Relaxed point defects in Zn5Te4Se (P3m1)

Each is one defect in a periodic cell, named by the atoms that it adds and removes. Nearby atoms may have rearranged, and its site needn't be the most stable one. Unless it was free, the lattice is the bulk crystal's, which may come from another functional.

As in place of one Se atom (AsSe7Te32Zn40, charge +1), relaxed in r2SCAN+rVV10:
80
Lattice="8.4617 0 0 4.2309 7.328 0 0 0 34.8023" pbc="T T T"
Zn 4.244 0.037 0.041
Zn 8.475 0.028 0.016
Zn 6.351 3.706 0.018
Zn 10.589 3.701 0.04
Te 6.302 3.636 2.617
Te 10.55 3.643 2.65
Te 12.654 7.299 2.615
Te 8.422 7.298 2.655
Zn 4.173 2.392 3.642
Zn 6.268 6.051 3.631
Zn 10.521 6.064 3.641
Zn 8.377 2.38 3.669
As 8.492 2.483 6.023
Se 6.345 6.131 6.048
Se 4.253 2.472 6.051
Se 10.597 6.14 6.052
Zn 4.251 0.04 6.7
Zn 8.521 0.149 6.7
Zn 6.486 3.698 6.698
Zn 10.533 3.678 6.721
Te 2.108 3.65 9.369
Te 6.317 3.651 9.356
Te 8.436 7.302 9.355
Te 12.671 7.299 9.36
Zn 4.183 2.386 10.328
Zn 8.4 2.395 10.319
Zn 6.289 6.063 10.327
Zn 10.52 6.067 10.328
Se 4.274 2.459 12.762
Se 8.503 2.463 12.756
Se 6.389 6.128 12.762
Se 10.614 6.13 12.762
Zn 0.06 0.037 13.453
Zn 4.287 0.034 13.46
Zn 2.174 3.7 13.451
Zn 6.409 3.7 13.454
Te 2.123 3.637 16.093
Te 6.353 3.637 16.095
Te 4.237 7.301 16.094
Te 8.467 7.301 16.1
Zn 4.226 2.404 17.025
Zn 8.457 2.403 17.023
Zn 6.34 6.066 17.024
Zn 10.573 6.067 17.024
Te 8.475 2.463 19.65
Te 4.245 2.464 19.652
Te 6.36 6.127 19.651
Te 10.591 6.127 19.651
Zn 0.024 0.036 20.582
Zn 4.254 0.035 20.582
Zn 2.138 3.699 20.582
Zn 6.37 3.7 20.582
Te 2.119 3.643 23.207
Te 6.351 3.644 23.208
Te 4.235 7.308 23.208
Te 8.466 7.308 23.208
Zn 4.225 2.408 24.145
Zn 8.456 2.408 24.146
Zn 6.34 6.072 24.146
Zn 10.572 6.071 24.145
Te 4.236 2.464 26.77
Te 8.465 2.461 26.773
Te 6.348 6.125 26.772
Te 10.582 6.128 26.771
Zn 4.243 0.034 27.7
Zn 8.474 0.034 27.71
Zn 6.36 3.697 27.71
Zn 10.589 3.698 27.705
Te 6.335 3.647 30.333
Te 10.567 3.65 30.327
Te 8.451 7.313 30.321
Te 12.682 7.313 30.333
Zn 4.205 2.41 31.265
Zn 8.442 2.413 31.267
Zn 6.327 6.077 31.262
Zn 10.55 6.077 31.264
Te 4.228 2.461 33.883
Te 8.462 2.464 33.884
Te 6.353 6.132 33.877
Te 10.573 6.126 33.883

As in place of one Se atom (AsSe17Te72Zn90, charge -1), relaxed in r2SCAN+rVV10:
180
Lattice="12.6926 0 0 6.3463 10.9921 0 0 0 34.8023" pbc="T T T"
Zn 4.235 0.03 0.003
Zn 8.464 0.03 0.002
Zn 12.696 0.031 0.004
Zn 6.349 3.695 0.003
Zn 10.58 3.695 0.004
Zn 14.813 3.694 0.005
Zn 8.464 7.359 0.003
Zn 12.696 7.36 0.003
Zn 16.927 7.359 0.003
Te 2.115 3.64 2.625
Te 6.342 3.643 2.624
Te 10.571 3.642 2.625
Te 4.228 7.307 2.624
Te 8.456 7.307 2.624
Te 12.689 7.306 2.624
Te 6.343 10.974 2.625
Te 10.575 10.966 2.624
Te 14.804 10.968 2.624
Zn 4.228 2.41 3.571
Zn 8.453 2.412 3.572
Zn 12.686 2.417 3.573
Zn 6.34 6.078 3.574
Zn 10.569 6.08 3.572
Zn 14.803 6.079 3.57
Zn 8.456 9.741 3.571
Zn 12.688 9.74 3.576
Zn 16.918 9.742 3.57
Se 4.235 2.463 6.008
Se 8.455 2.464 6.01
Se 12.692 2.466 6.008
Se 6.345 6.131 6.014
Se 10.576 6.137 6.009
Se 14.806 6.137 6.008
Se 8.467 9.792 6.008
Se 12.69 9.795 6.016
Se 16.915 9.792 6.008
Zn 4.233 0.037 6.743
Zn 8.463 0.036 6.742
Zn 12.696 0.027 6.726
Zn 6.347 3.699 6.741
Zn 10.576 3.702 6.734
Zn 14.816 3.702 6.729
Zn 8.464 7.365 6.744
Zn 12.694 7.364 6.742
Zn 16.925 7.364 6.74
Te 10.568 3.64 9.345
Te 14.791 3.648 9.341
Te 19.027 10.984 9.34
Te 6.338 3.64 9.365
Te 4.226 7.31 9.365
Te 8.458 7.316 9.37
Te 12.687 7.309 9.368
Te 10.562 10.982 9.368
Te 14.801 10.969 9.368
Zn 4.202 2.435 10.308
Zn 8.46 2.417 10.31
Zn 12.68 2.42 10.348
Zn 6.34 6.078 10.307
Zn 10.57 6.07 10.308
Zn 14.805 6.073 10.308
Zn 12.674 9.749 10.308
Zn 16.926 9.749 10.307
Zn 8.433 9.761 10.309
Se 8.477 2.443 12.747
As 12.712 2.449 12.713
Se 4.246 2.455 12.747
Se 10.589 6.106 12.748
Se 14.832 6.105 12.746
Se 8.471 9.773 12.748
Se 16.938 9.776 12.746
Se 6.358 6.107 12.755
Se 12.698 9.768 12.752
Zn 4.234 0.025 13.417
Zn 8.484 0.009 13.419
Zn 12.715 0.132 13.394
Zn 6.372 3.645 13.422
Zn 10.71 3.614 13.392
Zn 14.718 3.606 13.392
Zn 8.503 7.349 13.42
Zn 12.72 7.313 13.418
Zn 16.922 7.356 13.421
Te 2.124 3.644 16.072
Te 6.346 3.632 16.076
Te 10.571 3.639 16.071
Te 4.23 7.303 16.076
Te 8.466 7.304 16.076
Te 12.693 7.299 16.072
Te 6.347 10.959 16.069
Te 10.578 10.967 16.072
Te 14.812 10.965 16.073
Zn 4.219 2.415 16.994
Zn 8.468 2.414 16.994
Zn 12.692 2.411 16.97
Zn 6.345 6.073 16.986
Zn 10.576 6.067 16.993
Zn 14.805 6.07 16.993
Zn 8.453 9.744 16.993
Zn 12.691 9.737 16.984
Zn 16.931 9.743 16.994
Te 4.236 2.464 19.636
Te 8.466 2.462 19.636
Te 12.698 2.464 19.624
Te 6.349 6.127 19.631
Te 10.58 6.126 19.636
Te 14.812 6.128 19.635
Te 8.467 9.792 19.636
Te 12.696 9.792 19.629
Te 16.93 9.793 19.637
Zn 4.238 0.028 20.552
Zn 8.467 0.027 20.552
Zn 12.699 0.034 20.551
Zn 6.353 3.692 20.554
Zn 10.588 3.687 20.551
Zn 14.811 3.69 20.551
Zn 8.467 7.356 20.553
Zn 12.697 7.357 20.551
Zn 16.929 7.356 20.554
Te 2.115 3.641 23.191
Te 6.345 3.639 23.192
Te 10.576 3.641 23.191
Te 4.232 7.303 23.193
Te 8.46 7.303 23.193
Te 12.692 7.308 23.189
Te 6.346 10.97 23.191
Te 10.577 10.968 23.19
Te 14.806 10.968 23.19
Zn 4.227 2.412 24.112
Zn 8.46 2.412 24.112
Zn 12.69 2.413 24.112
Zn 6.343 6.074 24.116
Zn 10.575 6.077 24.11
Zn 14.804 6.077 24.11
Zn 8.458 9.741 24.111
Zn 12.689 9.741 24.115
Zn 16.921 9.741 24.11
Te 4.23 2.466 26.748
Te 8.465 2.465 26.749
Te 12.695 2.467 26.748
Te 10.58 6.13 26.747
Te 14.808 6.131 26.747
Te 8.463 9.792 26.748
Te 16.926 9.792 26.747
Te 6.347 6.129 26.752
Te 12.694 9.798 26.751
Zn 4.233 0.032 27.679
Zn 8.467 0.031 27.678
Zn 12.697 0.031 27.675
Zn 6.35 3.692 27.676
Zn 10.582 3.696 27.678
Zn 14.811 3.697 27.678
Zn 8.466 7.358 27.677
Zn 12.696 7.361 27.677
Zn 16.926 7.358 27.678
Te 2.114 3.638 30.309
Te 6.346 3.637 30.307
Te 10.577 3.637 30.309
Te 4.23 7.302 30.308
Te 8.462 7.302 30.307
Te 12.691 7.302 30.308
Te 6.346 10.967 30.306
Te 10.577 10.966 30.309
Te 14.807 10.966 30.309
Zn 4.228 2.409 31.241
Zn 8.459 2.409 31.242
Zn 12.69 2.409 31.243
Zn 6.344 6.073 31.24
Zn 10.574 6.073 31.242
Zn 14.805 6.073 31.242
Zn 8.458 9.738 31.242
Zn 12.69 9.736 31.24
Zn 16.921 9.738 31.241
Te 4.233 2.465 33.867
Te 8.462 2.466 33.868
Te 12.694 2.466 33.869
Te 6.346 6.13 33.867
Te 10.579 6.13 33.869
Te 14.809 6.129 33.868
Te 8.463 9.795 33.868
Te 12.693 9.793 33.865
Te 16.926 9.795 33.867

As in place of one Se atom (AsSe17Te72Zn90, atomic moments summing to 0.7 μB), relaxed in r2SCAN+rVV10:
180
Lattice="12.6926 0 0 6.3463 10.9921 0 0 0 34.8023" pbc="T T T"
Zn 4.237 0.031 0.005
Zn 8.467 0.031 0.005
Zn 12.698 0.032 0.009
Zn 6.351 3.696 0.005
Zn 10.582 3.696 0.007
Zn 14.813 3.696 0.007
Zn 8.465 7.359 0.005
Zn 12.697 7.361 0.004
Zn 16.928 7.359 0.005
Te 2.115 3.643 2.626
Te 6.341 3.644 2.624
Te 10.571 3.643 2.626
Te 4.229 7.306 2.625
Te 8.456 7.306 2.624
Te 12.689 7.306 2.623
Te 6.344 10.972 2.628
Te 10.577 10.967 2.624
Te 14.804 10.969 2.625
Zn 4.227 2.41 3.569
Zn 8.452 2.412 3.568
Zn 12.686 2.417 3.567
Zn 6.34 6.077 3.574
Zn 10.569 6.081 3.568
Zn 14.802 6.08 3.568
Zn 8.458 9.74 3.568
Zn 12.687 9.74 3.575
Zn 16.916 9.741 3.568
Se 4.238 2.465 6.011
Se 8.456 2.463 6.009
Se 12.696 2.464 6.005
Se 6.348 6.131 6.017
Se 10.577 6.138 6.009
Se 14.81 6.134 6.01
Se 8.472 9.79 6.009
Se 12.693 9.794 6.02
Se 16.918 9.791 6.008
Zn 4.234 0.036 6.735
Zn 8.465 0.034 6.733
Zn 12.698 0.023 6.706
Zn 6.35 3.699 6.733
Zn 10.577 3.698 6.707
Zn 14.817 3.698 6.724
Zn 8.465 7.363 6.736
Zn 12.697 7.36 6.729
Zn 16.927 7.363 6.731
Te 14.784 3.648 9.35
Te 10.561 3.653 9.334
Te 19.031 10.987 9.333
Te 6.337 3.646 9.365
Te 4.231 7.317 9.363
Te 8.457 7.32 9.37
Te 12.691 7.31 9.365
Te 10.569 10.98 9.37
Te 14.805 10.977 9.367
Zn 4.199 2.43 10.31
Zn 8.453 2.425 10.311
Zn 12.651 2.418 10.349
Zn 6.337 6.083 10.308
Zn 10.569 6.075 10.309
Zn 14.804 6.076 10.309
Zn 12.683 9.747 10.306
Zn 8.432 9.763 10.309
Zn 16.927 9.753 10.307
Se 4.269 2.461 12.749
Se 8.498 2.466 12.75
As 12.733 2.46 12.712
Se 14.845 6.122 12.749
Se 16.961 9.783 12.747
Se 6.38 6.124 12.755
Se 10.612 6.122 12.752
Se 8.492 9.784 12.751
Se 12.729 9.791 12.751
Zn 4.264 0.026 13.419
Zn 8.521 0.034 13.419
Zn 12.737 0.14 13.392
Zn 10.736 3.636 13.394
Zn 14.744 3.624 13.388
Zn 6.393 3.673 13.424
Zn 12.74 7.35 13.421
Zn 4.254 7.357 13.426
Zn 8.528 7.364 13.424
Te 2.126 3.645 16.07
Te 6.351 3.638 16.08
Te 10.578 3.644 16.073
Te 4.237 7.304 16.081
Te 8.472 7.31 16.082
Te 12.699 7.301 16.078
Te 6.351 10.965 16.071
Te 10.584 10.968 16.076
Te 14.817 10.97 16.076
Zn 4.221 2.414 17
Zn 8.467 2.414 17.001
Zn 12.692 2.411 16.989
Zn 6.349 6.075 16.997
Zn 10.576 6.068 17.003
Zn 14.807 6.068 17.002
Zn 8.453 9.747 17.002
Zn 12.693 9.738 16.996
Zn 16.93 9.742 17.001
Te 4.242 2.463 19.638
Te 8.47 2.461 19.639
Te 12.704 2.464 19.634
Te 6.353 6.128 19.635
Te 10.585 6.127 19.642
Te 14.816 6.129 19.64
Te 8.474 9.791 19.641
Te 12.701 9.793 19.636
Te 16.934 9.793 19.639
Zn 4.245 0.03 20.569
Zn 8.474 0.028 20.566
Zn 12.708 0.032 20.563
Zn 6.359 3.694 20.565
Zn 10.594 3.69 20.563
Zn 14.821 3.693 20.563
Zn 8.472 7.357 20.568
Zn 12.703 7.359 20.566
Zn 16.935 7.359 20.567
Te 2.117 3.638 23.199
Te 6.348 3.637 23.201
Te 10.578 3.637 23.2
Te 4.234 7.3 23.203
Te 8.462 7.301 23.203
Te 12.694 7.305 23.201
Te 6.349 10.966 23.199
Te 10.581 10.965 23.203
Te 14.808 10.965 23.2
Zn 4.227 2.408 24.131
Zn 8.459 2.408 24.132
Zn 12.69 2.409 24.13
Zn 6.344 6.07 24.134
Zn 10.575 6.072 24.13
Zn 14.804 6.072 24.131
Zn 8.459 9.737 24.131
Zn 12.69 9.736 24.136
Zn 16.92 9.737 24.13
Te 4.233 2.467 26.762
Te 8.465 2.466 26.762
Te 12.695 2.467 26.76
Te 6.348 6.13 26.764
Te 10.581 6.131 26.761
Te 14.81 6.132 26.762
Te 8.463 9.794 26.761
Te 12.694 9.8 26.766
Te 16.926 9.794 26.761
Zn 4.233 0.034 27.694
Zn 8.468 0.034 27.694
Zn 12.697 0.034 27.694
Zn 6.351 3.696 27.694
Zn 10.582 3.697 27.692
Zn 14.812 3.698 27.692
Zn 8.467 7.361 27.692
Zn 12.697 7.364 27.693
Zn 16.928 7.361 27.693
Te 2.115 3.639 30.317
Te 6.347 3.636 30.319
Te 10.578 3.639 30.317
Te 4.232 7.303 30.317
Te 8.463 7.304 30.316
Te 12.692 7.304 30.318
Te 6.345 10.97 30.319
Te 10.576 10.968 30.317
Te 14.81 10.968 30.318
Zn 6.344 6.073 31.248
Zn 14.805 6.074 31.25
Zn 12.689 9.739 31.249
Zn 4.227 2.41 31.252
Zn 8.46 2.41 31.252
Zn 12.689 2.411 31.253
Zn 10.574 6.074 31.25
Zn 8.458 9.739 31.251
Zn 16.921 9.738 31.251
Te 4.233 2.466 33.872
Te 8.464 2.466 33.873
Te 12.694 2.467 33.875
Te 6.348 6.13 33.869
Te 10.579 6.131 33.871
Te 14.809 6.13 33.871
Te 8.464 9.795 33.872
Te 12.696 9.795 33.869
Te 16.928 9.795 33.872
